Relaxed structures from a DFT study of these cases:
- a single Ni adatom on bare TiN(111), ending in Ti
- a 2-atom Ni cluster on bare TiN(111), ending in Ti
- a 3-atom Ni cluster on bare TiN(111), ending in Ti
- a 4-atom Ni cluster on bare TiN(111), ending in Ti
- a 5-atom Ni cluster on bare TiN(111), ending in Ti
- a 6-atom Ni cluster on bare TiN(111), ending in Ti

They can include metastable forms and reference structures, such as a clean host or a free molecule. Learned potentials proposed many of the starting structures, and made any amorphous part.

A slab (N36Ni6O12Ti48, net moment 2 μB), relaxed in RPBE with the first 48 atoms held:
102
Lattice="10.3475 0 0 -5.1737 8.9612 0 0 0 26.7" pbc="T T F"
O 1.725 0 2
O 6.898 0 2
O -0.862 1.494 2
O 4.311 1.494 2
O 1.725 2.987 2
O 6.898 2.987 2
O -0.862 4.481 2
O 4.311 4.481 2
O -3.449 5.974 2
O 1.725 5.974 2
O -0.862 7.468 2
O 4.311 7.468 2
Ti 3.449 0 2.95
Ti 8.623 0 2.95
Ti 0.862 1.494 2.95
Ti 6.036 1.494 2.95
Ti -1.725 2.987 2.95
Ti 3.449 2.987 2.95
Ti 0.862 4.481 2.95
Ti 6.036 4.481 2.95
Ti -1.725 5.974 2.95
Ti 3.449 5.974 2.95
Ti -4.312 7.468 2.95
Ti 0.862 7.468 2.95
N 0 0 4.17
N 5.174 0 4.17
N 2.587 1.494 4.17
N 7.761 1.494 4.17
N 0 2.987 4.17
N 5.174 2.987 4.17
N -2.587 4.481 4.17
N 2.587 4.481 4.17
N 0 5.974 4.17
N 5.174 5.974 4.17
N -2.587 7.468 4.17
N 2.587 7.468 4.17
Ti 1.725 0 5.389
Ti 6.898 0 5.389
Ti -0.862 1.494 5.389
Ti 4.311 1.494 5.389
Ti 1.725 2.987 5.389
Ti 6.898 2.987 5.389
Ti -0.862 4.481 5.389
Ti 4.311 4.481 5.389
Ti -3.449 5.974 5.389
Ti 1.725 5.974 5.389
Ti -0.862 7.468 5.389
Ti 4.311 7.468 5.389
N 8.613 0.001 6.649
N 0.864 1.496 6.648
N -4.306 7.46 6.649
N 6.023 1.497 6.663
N 3.449 2.996 6.66
N 8.619 2.985 6.655
N 0.87 4.485 6.66
N 6.042 4.478 6.663
N -1.716 5.965 6.663
N 3.453 5.98 6.662
N 0.857 7.471 6.663
N -1.725 8.957 6.655
Ti 5.165 0.006 7.922
Ti 2.598 1.499 7.897
Ti 7.738 1.497 7.917
Ti -0.001 3 7.897
Ti 5.166 2.996 7.932
Ti -2.577 4.476 7.922
Ti 2.597 4.499 7.926
Ti 0.011 5.971 7.933
Ti 5.18 5.964 7.913
Ti -2.572 7.449 7.917
Ti 2.575 7.468 7.913
Ti 5.165 8.947 7.875
N 9.471 1.494 9.106
N 1.732 3.001 9.136
N 4.302 7.452 9.134
N -3.442 8.949 9.106
N 4.313 1.508 9.173
N 6.886 2.99 9.171
N -0.85 4.489 9.173
N 4.319 4.489 9.183
N 1.729 5.985 9.183
N 6.906 5.956 9.163
N -0.854 7.459 9.171
N 1.705 8.959 9.163
Ti 3.405 0.007 10.331
Ti 8.647 0.023 10.301
Ti 0.857 1.485 10.297
Ti 6.072 1.495 10.342
Ti 3.42 2.945 10.333
Ti -1.696 2.952 10.331
Ti 0.84 4.434 10.333
Ti 6.042 4.48 10.304
Ti -1.741 6.006 10.342
Ti 3.456 5.987 10.293
Ti -4.304 7.5 10.301
Ti 0.859 7.473 10.304
Ni 0.038 0.067 12.158
Ni 2.331 1.46 12.184
Ni 8.214 1.463 12.179
Ni 0.098 2.748 12.185
Ni -2.841 7.847 12.179
Ni 0.768 1.328 13.953
